Relaxed structures: P63/mmc PdTe(10-10) on Fm-3m Cu(100)

4 cells of PdTe(10-10) on 15 of Cu(100), with [0001] along [01-3]; the film is strained by +1.5% and −1.1% in the plane and −0.4% along its normal. The learned potential PET-MAD placed the film on the substrate, for up to three pairs of terminations. DFT then relaxed up to 6 Å on each side of the interface, with the rest of the substrate held and the rest of the film rigid, and the same atoms of each slab alone.

The interface (105 Cu, 32 Pd and 32 Te atoms), relaxed in r2SCAN+rVV10:
169
Lattice="2.5239 5.0479 0 -15.1436 7.5718 0 0 0 38.4" pbc="T T F"
Cu -2.524 2.523 6.614
Cu 0 2.523 6.614
Cu -7.572 5.047 6.614
Cu -5.048 5.047 6.614
Cu -2.524 5.047 6.614
Cu 0 5.047 6.614
Cu 2.524 5.047 6.614
Cu -12.62 7.571 6.614
Cu -10.096 7.571 6.614
Cu -7.572 7.571 6.614
Cu -5.048 7.571 6.614
Cu -2.524 7.571 6.614
Cu -12.62 10.095 6.614
Cu -10.096 10.095 6.614
Cu -7.572 10.095 6.614
Cu -1.263 1.261 8.332
Cu -6.311 3.784 8.332
Cu -3.787 3.785 8.332
Cu -1.263 3.784 8.332
Cu 1.261 3.784 8.332
Cu -11.358 6.308 8.332
Cu -8.834 6.308 8.332
Cu -6.31 6.308 8.332
Cu -3.787 6.308 8.332
Cu -1.263 6.308 8.332
Cu -13.882 8.832 8.332
Cu -11.358 8.832 8.332
Cu -8.834 8.832 8.332
Cu -6.311 8.832 8.332
Cu -11.358 11.356 8.332
Cu 0.001 0.001 10.11
Cu -5.047 2.525 10.11
Cu -2.523 2.525 10.11
Cu 0.001 2.525 10.11
Cu -10.095 5.049 10.11
Cu -7.571 5.049 10.11
Cu -5.047 5.049 10.11
Cu -2.523 5.049 10.11
Cu 0.001 5.049 10.11
Cu -12.619 7.573 10.11
Cu -10.095 7.573 10.11
Cu -7.571 7.573 10.11
Cu -5.047 7.573 10.11
Cu -12.619 10.097 10.11
Cu -10.095 10.097 10.11
Cu -1.262 1.262 11.863
Cu -6.31 3.786 11.863
Cu -3.786 3.786 11.863
Cu -1.262 3.786 11.863
Cu 1.262 3.786 11.863
Cu -11.358 6.31 11.863
Cu -8.834 6.31 11.863
Cu -6.31 6.31 11.863
Cu -3.786 6.31 11.863
Cu -1.262 6.31 11.863
Cu -13.882 8.834 11.863
Cu -11.358 8.834 11.863
Cu -8.834 8.834 11.863
Cu -6.31 8.834 11.863
Cu -11.358 11.358 11.863
Cu -0.009 0.008 13.6
Cu -5.048 2.539 13.645
Cu -2.542 2.541 13.643
Cu -0.016 2.54 13.636
Cu -2.539 5.066 13.618
Cu -0.026 5.069 13.619
Cu -12.597 7.552 13.614
Cu -7.572 7.57 13.65
Cu -5.058 7.584 13.632
Cu -12.615 10.085 13.629
Cu -10.071 10.069 13.635
Cu -7.58 5.051 13.653
Cu -5.057 5.057 13.654
Cu -10.079 7.544 13.652
Cu -7.564 10.073 13.651
Cu 1.252 3.849 15.346
Cu -13.895 8.795 15.329
Cu -11.34 11.351 15.348
Cu -1.301 1.273 15.381
Cu -6.33 3.787 15.421
Cu -3.776 3.814 15.425
Cu -1.302 3.845 15.406
Cu -11.346 6.26 15.43
Cu -3.778 6.338 15.399
Cu -1.281 6.307 15.441
Cu -6.327 6.351 15.422
Cu -11.33 8.796 15.381
Cu -8.834 6.28 15.453
Cu -8.811 8.793 15.467
Cu -6.317 8.825 15.475
Cu 0.021 2.574 16.973
Cu -12.645 10.129 16.971
Cu -5.06 5.165 17.078
Cu -12.683 7.507 17.108
Cu -2.536 2.55 17.184
Cu -7.512 4.997 17.213
Cu -2.558 7.533 17.161
Cu -10.1 7.552 17.191
Cu -10.121 10.072 17.232
Cu -12.614 12.601 17.178
Cu -2.509 5.067 17.332
Cu -0.019 5.052 17.251
Cu -7.526 7.544 17.319
Cu -5.032 7.604 17.3
Cu -7.628 10.02 17.272
Pd 1.294 3.546 19.032
Te -0.864 1.62 19.104
Te -4.489 3.945 19.139
Te -11.946 8.987 19.09
Te -8.703 6.019 19.194
Pd -11.442 6.399 19.174
Pd -1.142 6.396 19.272
Pd -5.974 6.324 19.376
Pd -9.085 8.713 19.365
Pd -7.068 3.656 19.938
Pd -14.084 7.495 19.86
Pd -2.044 3.97 20.128
Te -3.305 6.469 21.075
Te -6.989 8.281 21.094
Te -10.426 10.48 21.214
Te 0.298 4.479 21.272
Te -6.452 4.834 22.382
Te -10.163 6.851 22.423
Te -13.971 8.603 22.416
Te -2.668 2.955 22.521
Pd -5.217 2.652 23.498
Pd -8.977 4.592 23.525
Pd -3.903 5.171 23.517
Pd -7.646 7.084 23.524
Pd -11.439 9.056 23.505
Pd -1.352 0.716 23.564
Pd -0.133 3.241 23.62
Pd -12.625 6.497 23.658
Te -1.366 5.503 24.765
Te -5.152 7.396 24.765
Te -8.938 9.288 24.765
Te -12.724 11.181 24.765
Te -0.734 2.03 25.975
Te -4.52 3.923 25.975
Te -8.306 5.816 25.975
Te -12.092 7.709 25.975
Pd -3.26 1.72 27.163
Pd -7.046 3.613 27.163
Pd -2.004 4.228 27.163
Pd -10.832 5.506 27.163
Pd -5.79 6.121 27.163
Pd -14.617 7.399 27.163
Pd -9.576 8.014 27.163
Pd -13.362 9.907 27.163
Te 0.524 4.55 28.277
Te -3.261 6.442 28.277
Te -7.047 8.335 28.277
Te -10.833 10.228 28.277
Te -2.627 2.966 29.66
Te -6.413 4.859 29.66
Te -10.199 6.752 29.66
Te -13.985 8.645 29.66
Pd -1.375 0.741 30.669
Pd -5.161 2.634 30.669
Pd -0.096 3.296 30.664
Pd -8.947 4.527 30.669
Pd -3.881 5.189 30.664
Pd -12.733 6.42 30.669
Pd -7.667 7.082 30.664
Pd -11.453 8.975 30.664
Te -1.364 5.489 31.856
Te -5.149 7.382 31.856
Te -8.935 9.275 31.856
Te -12.721 11.168 31.856

The strained slab of P63/mmc PdTe(10-10) alone (32 Pd and 32 Te atoms), relaxed in r2SCAN+rVV10:
64
Lattice="2.5239 5.0479 0 -15.1436 7.5718 0 0 0 26.88" pbc="T T F"
Te -0.736 2.07 6.972
Te -4.521 3.965 6.972
Te -8.308 5.857 6.972
Te -12.095 7.747 6.972
Pd -3.254 1.766 8.146
Pd -7.04 3.66 8.146
Pd -2.004 4.27 8.145
Pd -10.828 5.551 8.146
Pd -5.79 6.163 8.145
Pd -14.613 7.443 8.146
Pd -9.576 8.054 8.145
Pd -13.363 9.947 8.145
Te 0.525 4.595 9.14
Te -3.26 6.489 9.141
Te -7.046 8.381 9.141
Te -10.833 10.273 9.141
Te -2.631 3.02 10.545
Te -6.416 4.914 10.546
Te -10.203 6.805 10.546
Te -13.989 8.698 10.545
Pd -1.373 0.809 11.624
Pd -5.158 2.702 11.624
Pd -0.105 3.342 11.627
Pd -8.943 4.594 11.625
Pd -3.891 5.236 11.626
Pd -12.73 6.487 11.624
Pd -7.678 7.129 11.626
Pd -11.464 9.02 11.627
Te -1.368 5.548 12.838
Te -5.154 7.441 12.838
Te -8.94 9.334 12.838
Te -12.726 11.227 12.838
Te -0.736 2.076 14.048
Te -4.522 3.969 14.048
Te -8.308 5.862 14.048
Te -12.094 7.755 14.048
Pd -3.262 1.766 15.235
Pd -7.048 3.658 15.235
Pd -2.006 4.274 15.236
Pd -10.834 5.551 15.235
Pd -5.792 6.167 15.236
Pd -14.619 7.444 15.235
Pd -9.578 8.06 15.236
Pd -13.364 9.953 15.236
Te 0.522 4.595 16.349
Te -3.263 6.488 16.349
Te -7.049 8.381 16.349
Te -10.835 10.274 16.349
Te -2.629 3.012 17.733
Te -6.415 4.905 17.733
Te -10.201 6.798 17.733
Te -13.987 8.691 17.733
Pd -1.377 0.787 18.742
Pd -5.163 2.68 18.742
Pd -0.097 3.342 18.737
Pd -8.949 4.573 18.742
Pd -3.883 5.235 18.737
Pd -12.735 6.466 18.742
Pd -7.669 7.128 18.737
Pd -11.455 9.021 18.737
Te -1.366 5.535 19.928
Te -5.151 7.428 19.928
Te -8.937 9.321 19.928
Te -12.723 11.214 19.928
